Relaxed structures from a DFT study of the recoil ejection of Cl from the surface of Cu(100), with half a layer of Cl in fourfold hollows (c(2×2))

They can include metastable forms, forms that only their symmetry keeps from distorting, and reference structures, such as a clean host or a free molecule. Many lattices were held, and may come from another functional. Learned potentials proposed many of the starting structures, and made any amorphous part.

A slab (8 Cl and 64 Cu atoms), relaxed in r2SCAN with the first 32 atoms held:
72
Lattice="10.07 0 0 0 10.07 0 0 0 21" pbc="T T F"
Cu 1.259 1.259 2
Cu 3.776 1.259 2
Cu 6.294 1.259 2
Cu 8.811 1.259 2
Cu 1.259 3.776 2
Cu 3.776 3.776 2
Cu 6.294 3.776 2
Cu 8.811 3.776 2
Cu 1.259 6.294 2
Cu 3.776 6.294 2
Cu 6.294 6.294 2
Cu 8.811 6.294 2
Cu 1.259 8.811 2
Cu 3.776 8.811 2
Cu 6.294 8.811 2
Cu 8.811 8.811 2
Cu 0 0 3.78
Cu 2.518 0 3.78
Cu 5.035 0 3.78
Cu 7.553 0 3.78
Cu 0 2.518 3.78
Cu 2.518 2.518 3.78
Cu 5.035 2.518 3.78
Cu 7.553 2.518 3.78
Cu 0 5.035 3.78
Cu 2.518 5.035 3.78
Cu 5.035 5.035 3.78
Cu 7.553 5.035 3.78
Cu 0 7.553 3.78
Cu 2.518 7.553 3.78
Cu 5.035 7.553 3.78
Cu 7.553 7.553 3.78
Cu 1.258 1.259 5.619
Cu 3.776 1.259 5.586
Cu 6.294 1.259 5.619
Cu 8.811 1.259 5.586
Cu 1.259 3.777 5.586
Cu 3.776 3.776 5.62
Cu 6.293 3.777 5.586
Cu 8.811 3.777 5.619
Cu 1.259 6.294 5.62
Cu 3.776 6.294 5.586
Cu 6.294 6.294 5.619
Cu 8.811 6.294 5.586
Cu 1.258 8.812 5.586
Cu 3.776 8.811 5.619
Cu 6.293 8.812 5.586
Cu 8.811 8.812 5.619
Cu 0 0 7.406
Cu 2.517 0 7.405
Cu 5.035 0 7.406
Cu 7.552 0 7.405
Cu 0 2.518 7.405
Cu 2.517 2.518 7.405
Cu 5.035 2.518 7.405
Cu 7.552 2.518 7.405
Cu 0 5.035 7.406
Cu 2.517 5.035 7.405
Cu 5.035 5.035 7.406
Cu 7.552 5.035 7.405
Cu 0 7.553 7.405
Cu 2.517 7.553 7.405
Cu 5.035 7.553 7.405
Cu 7.553 7.553 7.405
Cl 1.259 1.26 9.069
Cl 6.294 1.26 9.069
Cl 3.776 3.776 9.068
Cl 8.811 3.776 9.068
Cl 1.259 6.295 9.068
Cl 6.294 6.295 9.069
Cl 3.775 8.812 9.068
Cl 8.811 8.811 9.069
